Relaxed surfaces of Ti4GaN2 (P63/mmc)

Miller indices refer to the conventional cell with roughly a = 3.0 Å, c = 22.7 Å. A slab's termination, or an adsorbate's site, needn't be the most stable one. Unless it was free, the lattice is the bulk crystal's, which may come from another functional.

A (10-13) slab (10 Ga, 20 N and 40 Ti atoms), relaxed in r2SCAN:
70
Lattice="3.001 0 0 1.5005 24.0681 0 0 0 28.4626" pbc="T T F"
Ti 3.001 6.67 7.523
Ga 3.001 4.083 8.298
N 1.501 7.595 8.418
Ti 1.501 1.853 8.517
N 3.001 0.507 8.746
Ti 3.001 11.27 9.118
Ti 3.001 23.288 9.321
Ti 1.501 20.586 9.484
Ti 3.001 8.412 9.624
N 3.001 19.245 9.736
Ti 1.501 5.945 9.792
N 1.501 12.169 10.029
Ti 1.501 17.93 10.282
Ga 3.001 15.597 10.433
Ti 3.001 1.087 10.85
Ga 1.501 3.408 10.774
N 3.001 6.811 10.975
Ti 3.001 12.956 11.21
N 3.001 23.778 11.305
Ti 1.501 10.453 11.367
Ti 1.501 22.37 11.715
Ti 3.001 19.825 11.832
Ti 1.501 7.66 12.159
Ti 3.001 5.188 12.275
N 1.501 18.439 12.27
N 3.001 11.335 12.548
Ga 1.501 14.76 12.749
Ti 3.001 17.104 12.743
Ga 3.001 2.578 13.191
Ti 1.501 0.253 13.291
N 1.501 5.991 13.451
Ti 1.501 12.153 13.714
N 1.501 22.951 13.73
Ti 3.001 9.664 13.828
Ti 3.001 21.567 14.179
Ti 1.501 18.992 14.284
Ti 3.001 6.827 14.635
Ti 1.501 4.338 14.748
N 3.001 17.608 14.732
N 1.501 10.5 15.012
Ti 1.501 16.237 15.172
Ga 3.001 13.913 15.271
Ga 1.501 1.731 15.713
Ti 1.501 23.455 15.72
N 3.001 5.156 15.914
Ti 3.001 11.302 16.188
N 3.001 22.12 16.192
Ti 1.501 8.831 16.304
Ti 1.501 20.733 16.63
Ti 3.001 18.188 16.748
Ti 1.501 6.038 17.096
N 1.501 16.781 17.158
Ti 3.001 3.535 17.252
N 3.001 9.679 17.487
Ti 3.001 15.404 17.613
Ga 1.501 13.082 17.689
Ga 3.001 0.894 18.03
Ti 3.001 22.628 18.18
N 1.501 4.321 18.434
Ti 1.501 10.545 18.671
N 1.501 21.314 18.727
Ti 3.001 8.079 18.839
Ti 3.001 19.972 18.978
Ti 1.501 17.271 19.142
Ti 3.001 5.221 19.345
N 3.001 15.984 19.716
Ti 1.501 14.637 19.946
N 1.501 8.896 20.044
Ga 3.001 12.408 20.164
Ti 3.001 9.821 20.94

A (10-12) slab (10 Ga, 20 N and 40 Ti atoms), relaxed in r2SCAN with the first 34 atoms held:
70
Lattice="3.001 0 0 0 23.3559 0 0 0 29.4217" pbc="T T F"
Ti 0 20.627 11.724
Ti 0 13.772 11.937
N 0 7.617 12.309
Ti 1.501 11.323 12.266
N 1.501 19.295 12.309
Ga 1.501 4.2 12.418
Ti 0 1.901 12.781
Ti 0 17.985 12.898
Ga 1.501 15.685 13.262
N 1.501 0.59 13.371
Ti 1.501 8.563 13.413
N 0 12.268 13.371
Ti 0 6.114 13.743
Ti 0 22.615 13.955
Ti 1.501 20.048 14.258
Ti 1.501 13.193 14.47
N 1.501 7.039 14.843
Ti 0 10.744 14.8
N 0 18.717 14.843
Ga 0 3.622 14.951
Ti 1.501 1.322 15.315
Ti 1.501 17.406 15.432
Ga 0 15.107 15.796
N 0 0.012 15.904
Ti 0 7.985 15.947
N 1.501 11.69 15.904
Ti 1.501 5.536 16.277
Ti 1.501 22.037 16.489
Ti 0 19.47 16.792
Ti 0 12.615 17.004
Ti 1.501 10.166 17.334
N 0 6.461 17.377
N 1.501 18.139 17.377
Ga 1.501 3.043 17.485
Ga 1.501 5.26 7.501
Ti 0 3.003 7.855
N 1.501 1.683 8.218
Ti 0 7.152 8.782
Ti 0 0.467 8.935
Ti 1.501 21.155 9.334
N 1.501 8.138 9.699
N 0 19.84 9.705
Ga 0 4.738 9.953
Ti 0 11.913 9.988
Ti 1.501 2.472 10.258
Ti 1.501 18.586 10.383
Ti 0 9.084 10.797
N 1.501 12.899 10.802
Ga 0 16.275 10.784
N 0 1.148 10.865
Ti 1.501 6.66 11.233
Ti 1.501 23.146 11.415
Ti 0 0.728 17.833
Ti 0 16.821 17.967
Ga 1.501 14.525 18.31
N 0 11.112 18.444
Ti 1.501 7.417 18.478
N 1.501 22.822 18.501
Ti 0 4.949 18.787
Ti 0 21.503 18.871
Ti 1.501 18.839 19.293
Ti 1.501 12.09 19.539
N 1.501 5.758 19.94
Ti 0 9.642 19.934
N 0 17.616 20
Ti 1.501 16.304 20.378
Ti 0 6.78 20.747
Ga 0 14.102 20.836
N 1.501 10.562 21.055
Ti 0 11.583 21.85

A (10-12) slab (10 Ga, 20 N and 40 Ti atoms), relaxed in r2SCAN:
70
Lattice="3.001 0 0 0 23.3559 0 0 0 28.2134" pbc="T T F"
Ga 1.501 5.353 7.591
Ti 0 3.102 7.893
N 1.501 1.776 8.233
N 0 13.571 8.471
Ti 1.501 9.678 8.564
Ti 0 7.321 8.825
Ti 0 0.551 8.94
Ti 1.501 14.388 9.289
Ti 1.501 21.222 9.348
Ti 0 12.028 9.641
N 0 19.908 9.714
N 1.501 8.216 9.935
Ga 0 4.826 10.019
Ti 1.501 2.531 10.284
Ti 1.501 18.637 10.356
Ga 0 16.351 10.639
N 1.501 12.934 10.738
N 0 1.196 10.877
Ti 0 9.155 11.04
Ti 1.501 6.713 11.32
Ti 1.501 23.181 11.414
Ti 0 20.662 11.753
Ti 0 13.828 11.877
Ti 1.501 11.375 12.158
N 1.501 19.312 12.295
N 0 7.614 12.439
Ga 1.501 4.199 12.484
Ti 0 1.897 12.804
Ti 0 18.012 12.876
Ga 1.501 15.732 13.176
N 0 12.31 13.267
N 1.501 0.59 13.381
Ti 1.501 8.551 13.558
Ti 0 6.092 13.826
Ti 0 22.611 13.957
Ti 1.501 20.052 14.257
Ti 1.501 13.216 14.387
Ti 0 10.756 14.655
N 0 18.717 14.832
N 1.501 6.997 14.947
Ga 0 3.575 15.037
Ti 1.501 1.295 15.337
Ti 1.501 17.41 15.41
Ga 0 15.108 15.729
N 1.501 11.693 15.775
N 0 23.351 15.918
Ti 0 7.933 16.056
Ti 1.501 5.479 16.336
Ti 1.501 22.001 16.461
Ti 0 19.482 16.8
Ti 0 12.595 16.893
Ti 1.501 10.152 17.173
N 1.501 18.111 17.336
N 0 6.374 17.476
Ga 1.501 2.956 17.574
Ti 0 0.67 17.857
Ti 0 16.776 17.929
Ga 1.501 14.481 18.195
N 0 11.091 18.279
N 1.501 22.755 18.499
Ti 1.501 7.279 18.572
Ti 0 4.919 18.925
Ti 0 21.441 18.866
Ti 1.501 18.756 19.274
Ti 1.501 11.986 19.388
Ti 0 9.629 19.649
N 1.501 5.736 19.743
N 0 17.531 19.981
Ti 1.501 16.205 20.321
Ga 0 13.954 20.623
